Relaxed structures from a DFT study of cyclo[CH(SiCl3)CHCHCHCH] adsorbed on Si-terminated PtSi(011) (axes b < a < c)

They can include metastable forms and reference structures, such as a clean host or a free molecule. Learned potentials proposed many of the starting structures, and made any amorphous part.

A slab (C5Cl3H5Pt48Si49), relaxed in rev-vdW-DF2 with the first 48 atoms held:
110
Lattice="13.2958 0 0 -5.9615 11.8844 0 0 0 27.5" pbc="T T F"
Si 6.135 1.099 6
Si 12.101 1.52 6
Si 1.321 4.07 6
Si 7.286 4.491 6
Si -3.494 7.041 6
Si 2.472 7.462 6
Si 4.988 10.012 6
Si -2.342 10.433 6
Pt 3.877 0.831 6.859
Pt 8.06 2.352 6.859
Pt -0.938 3.802 6.859
Pt 3.245 5.323 6.859
Pt 7.544 6.773 6.859
Pt -1.569 8.294 6.859
Pt 2.729 9.744 6.859
Pt 6.912 11.265 6.859
Pt 10.164 0.376 7.21
Pt 1.167 1.826 7.21
Pt 5.35 3.347 7.21
Pt 9.648 4.797 7.21
Pt 0.535 6.318 7.21
Pt 4.834 7.768 7.21
Pt -4.279 9.289 7.21
Pt 0.019 10.739 7.21
Si 7.906 0.108 8.069
Si 10.422 2.658 8.069
Si 3.091 3.079 8.069
Si 5.607 5.629 8.069
Si -1.723 6.051 8.069
Si 0.793 8.601 8.069
Si 6.758 9.022 8.069
Si -4.021 11.572 8.069
Si 4.608 0.151 9.099
Si 7.124 2.701 9.099
Si -0.206 3.122 9.099
Si 2.31 5.672 9.099
Si 8.275 6.093 9.099
Si -2.505 8.643 9.099
Si 3.461 9.065 9.099
Si 5.977 11.615 9.099
Pt 0.567 0.984 9.958
Pt 4.866 2.433 9.958
Pt 9.049 3.955 9.958
Pt 0.051 5.405 9.958
Pt 4.234 6.926 9.958
Pt 8.533 8.376 9.958
Pt -0.58 9.897 9.958
Pt 3.719 11.347 9.958
Pt 11.192 1.966 10.246
Pt 6.939 0.46 10.252
Pt 2.138 3.44 10.266
Pt 6.356 4.944 10.256
Pt -2.683 6.414 10.282
Pt 1.546 7.911 10.268
Pt 5.804 9.383 10.263
Pt -3.266 10.883 10.267
Si 8.927 1.661 11.028
Si 2.843 1.298 11.126
Si -1.959 4.276 11.112
Si 4.125 4.612 11.116
Si 6.512 7.241 11.129
Si -0.686 7.582 11.129
Si 1.698 10.204 11.122
Si 7.799 10.547 11.124
Si -0.429 1.222 12.274
Si 5.507 1.629 12.277
Si 8.044 4.21 12.291
Si 0.726 4.627 12.283
Si 3.242 7.167 12.293
Si 9.206 7.575 12.299
Si -1.58 10.123 12.3
Si 4.397 10.529 12.291
Pt 10.513 0.975 12.943
Pt 1.539 2.429 13.043
Pt 5.721 3.948 13.027
Pt -3.906 9.893 13.044
Pt 7.827 1.904 13.095
Pt 10.015 5.366 13.111
Pt 0.924 6.932 13.051
Pt 5.217 8.366 13.068
Pt 0.405 11.319 13.069
Pt 3.578 0.42 13.21
Pt -1.22 3.406 13.192
Pt 3.021 4.868 13.199
Pt 7.247 6.37 13.215
Pt -1.797 7.818 13.214
Pt 2.441 9.355 13.231
Pt 6.691 10.819 13.207
Si 9.811 3.086 14.105
Si 2.68 11.678 14.115
Si 1.297 0.178 14.174
Si 3.812 2.716 14.171
Si -0.977 5.676 14.172
Si 4.965 6.089 14.173
Si 7.492 8.668 14.178
Si 0.143 9.076 14.157
H 10.884 0.955 15.475
C 8.847 0.256 16.008
C 9.525 2.646 15.982
C 10.075 1.197 16.198
C 8.055 2.476 16.234
C 7.687 1.178 16.26
H 7.373 3.321 16.336
H 6.662 0.822 16.375
H 10.008 3.413 16.609
H 2.899 11.233 16.631
Si 10.955 0.975 17.831
Cl -0.728 2.246 17.861
Cl 5.666 10.922 17.939
Cl 9.764 1.363 19.453

A slab (C5Cl3H5Pt48Si49), relaxed in rev-vdW-DF2 with the first 48 atoms held:
110
Lattice="13.2958 0 0 -5.9615 11.8844 0 0 0 27.5" pbc="T T F"
Si 6.135 1.099 6
Si 12.101 1.52 6
Si 1.321 4.07 6
Si 7.286 4.491 6
Si -3.494 7.041 6
Si 2.472 7.462 6
Si 4.988 10.012 6
Si -2.342 10.433 6
Pt 3.877 0.831 6.859
Pt 8.06 2.352 6.859
Pt -0.938 3.802 6.859
Pt 3.245 5.323 6.859
Pt 7.544 6.773 6.859
Pt -1.569 8.294 6.859
Pt 2.729 9.744 6.859
Pt 6.912 11.265 6.859
Pt 10.164 0.376 7.21
Pt 1.167 1.826 7.21
Pt 5.35 3.347 7.21
Pt 9.648 4.797 7.21
Pt 0.535 6.318 7.21
Pt 4.834 7.768 7.21
Pt -4.279 9.289 7.21
Pt 0.019 10.739 7.21
Si 7.906 0.108 8.069
Si 10.422 2.658 8.069
Si 3.091 3.079 8.069
Si 5.607 5.629 8.069
Si -1.723 6.051 8.069
Si 0.793 8.601 8.069
Si 6.758 9.022 8.069
Si -4.021 11.572 8.069
Si 4.608 0.151 9.099
Si 7.124 2.701 9.099
Si -0.206 3.122 9.099
Si 2.31 5.672 9.099
Si 8.275 6.093 9.099
Si -2.505 8.643 9.099
Si 3.461 9.065 9.099
Si 5.977 11.615 9.099
Pt 0.567 0.984 9.958
Pt 4.866 2.433 9.958
Pt 9.049 3.955 9.958
Pt 0.051 5.405 9.958
Pt 4.234 6.926 9.958
Pt 8.533 8.376 9.958
Pt -0.58 9.897 9.958
Pt 3.719 11.347 9.958
Pt 6.953 0.472 10.271
Pt 11.169 1.952 10.251
Pt 2.144 3.44 10.26
Pt 6.359 4.936 10.261
Pt -2.692 6.435 10.25
Pt 1.546 7.905 10.28
Pt 5.806 9.386 10.267
Pt -3.269 10.88 10.267
Si -1.959 4.278 11.014
Si 2.849 1.297 11.117
Si 8.935 1.636 11.125
Si 4.129 4.609 11.13
Si 6.507 7.241 11.122
Si -0.685 7.591 11.118
Si 1.697 10.213 11.13
Si 7.798 10.546 11.125
Si -0.431 1.185 12.27
Si 5.532 1.649 12.296
Si 8.028 4.187 12.303
Si 0.736 4.617 12.282
Si 3.216 7.164 12.299
Si 9.203 7.583 12.282
Si -1.573 10.141 12.289
Si 4.371 10.549 12.297
Pt 1.538 2.42 13.033
Pt 10.037 5.367 12.963
Pt 5.207 8.367 13.042
Pt -3.902 9.885 13.045
Pt 10.52 0.969 13.07
Pt -1.229 3.379 13.056
Pt 5.719 3.95 13.066
Pt 0.886 6.891 13.112
Pt 0.399 11.357 13.055
Pt 3.573 0.421 13.199
Pt 7.852 1.914 13.24
Pt 3.022 4.869 13.216
Pt 7.247 6.368 13.201
Pt -1.785 7.848 13.204
Pt 2.41 9.324 13.214
Pt 6.684 10.807 13.207
Si 9.832 3.155 14.12
Si -1.065 5.661 14.121
Si 1.296 0.161 14.173
Si 3.791 2.706 14.176
Si 4.963 6.121 14.169
Si 7.486 8.658 14.17
Si 0.13 9.09 14.17
Si 2.668 11.622 14.166
H -1.028 3.074 15.435
C 10.16 3.532 16.016
C -1.309 5.207 16.015
C -1.588 3.683 16.181
C 9.67 4.902 16.368
C -2.633 5.813 16.378
H 8.616 5.125 16.537
H -2.767 6.883 16.548
H 9.717 2.719 16.614
H -0.452 5.584 16.596
Cl 11.932 0.949 17.782
Si -0.927 2.956 17.774
Cl 1.114 3.196 17.774
Cl -1.705 3.822 19.458

A slab (C5Cl3H5Pt48Si49), relaxed in rev-vdW-DF2 with the first 48 atoms held:
110
Lattice="13.2958 0 0 -5.9615 11.8844 0 0 0 27.5" pbc="T T F"
Si 6.135 1.099 6
Si 12.101 1.52 6
Si 1.321 4.07 6
Si 7.286 4.491 6
Si -3.494 7.041 6
Si 2.472 7.462 6
Si 4.988 10.012 6
Si -2.342 10.433 6
Pt 3.877 0.831 6.859
Pt 8.06 2.352 6.859
Pt -0.938 3.802 6.859
Pt 3.245 5.323 6.859
Pt 7.544 6.773 6.859
Pt -1.569 8.294 6.859
Pt 2.729 9.744 6.859
Pt 6.912 11.265 6.859
Pt 10.164 0.376 7.21
Pt 1.167 1.826 7.21
Pt 5.35 3.347 7.21
Pt 9.648 4.797 7.21
Pt 0.535 6.318 7.21
Pt 4.834 7.768 7.21
Pt -4.279 9.289 7.21
Pt 0.019 10.739 7.21
Si 7.906 0.108 8.069
Si 10.422 2.658 8.069
Si 3.091 3.079 8.069
Si 5.607 5.629 8.069
Si -1.723 6.051 8.069
Si 0.793 8.601 8.069
Si 6.758 9.022 8.069
Si -4.021 11.572 8.069
Si 4.608 0.151 9.099
Si 7.124 2.701 9.099
Si -0.206 3.122 9.099
Si 2.31 5.672 9.099
Si 8.275 6.093 9.099
Si -2.505 8.643 9.099
Si 3.461 9.065 9.099
Si 5.977 11.615 9.099
Pt 0.567 0.984 9.958
Pt 4.866 2.433 9.958
Pt 9.049 3.955 9.958
Pt 0.051 5.405 9.958
Pt 4.234 6.926 9.958
Pt 8.533 8.376 9.958
Pt -0.58 9.897 9.958
Pt 3.719 11.347 9.958
Pt 6.942 0.487 10.246
Pt 11.177 1.963 10.283
Pt 2.137 3.446 10.267
Pt 6.357 4.939 10.266
Pt -2.677 6.414 10.268
Pt 1.541 7.894 10.253
Pt 5.81 9.383 10.256
Pt -3.271 10.88 10.263
Si 1.722 10.21 11.029
Si 2.837 1.301 11.124
Si 8.942 1.651 11.113
Si -1.971 4.272 11.129
Si 4.126 4.609 11.126
Si 6.513 7.241 11.116
Si -0.695 7.579 11.122
Si 7.793 10.553 11.129
Si -0.451 1.226 12.299
Si 5.524 1.651 12.274
Si 8.05 4.209 12.283
Si 0.701 4.612 12.3
Si 3.226 7.139 12.278
Si 9.193 7.597 12.293
Si -1.616 10.137 12.291
Si 4.396 10.564 12.291
Pt 0.397 11.319 12.941
Pt 1.538 2.43 13.044
Pt 5.72 3.95 13.043
Pt 5.203 8.369 13.027
Pt 10.507 0.958 13.112
Pt 10.021 5.419 13.051
Pt 0.88 6.923 13.069
Pt 2.431 9.335 13.096
Pt -3.918 9.899 13.068
Pt 3.576 0.432 13.207
Pt 7.831 1.922 13.192
Pt -1.262 3.385 13.215
Pt 3.011 4.872 13.21
Pt 7.237 6.369 13.199
Pt -1.789 7.862 13.231
Pt 6.685 10.819 13.215
Si 0.18 9.117 14.115
Si 2.596 11.638 14.107
Si 1.294 0.184 14.178
Si 3.817 2.725 14.173
Si 9.751 3.157 14.172
Si -1.007 5.683 14.158
Si 4.958 6.111 14.171
Si 7.456 8.653 14.173
H 0.205 11.643 15.471
C 0.493 9.51 16.008
C 2.324 11.189 15.984
C 2.831 9.8 16.243
C 0.782 11.03 16.196
C 1.836 8.888 16.268
H 3.892 9.57 16.349
H 1.978 7.813 16.387
H 8.753 0.082 16.61
H -0.327 9.116 16.628
Cl 6.551 1.851 17.844
Si 0.188 11.721 17.827
Cl -1.844 11.442 17.944
Cl 1.08 10.847 19.451
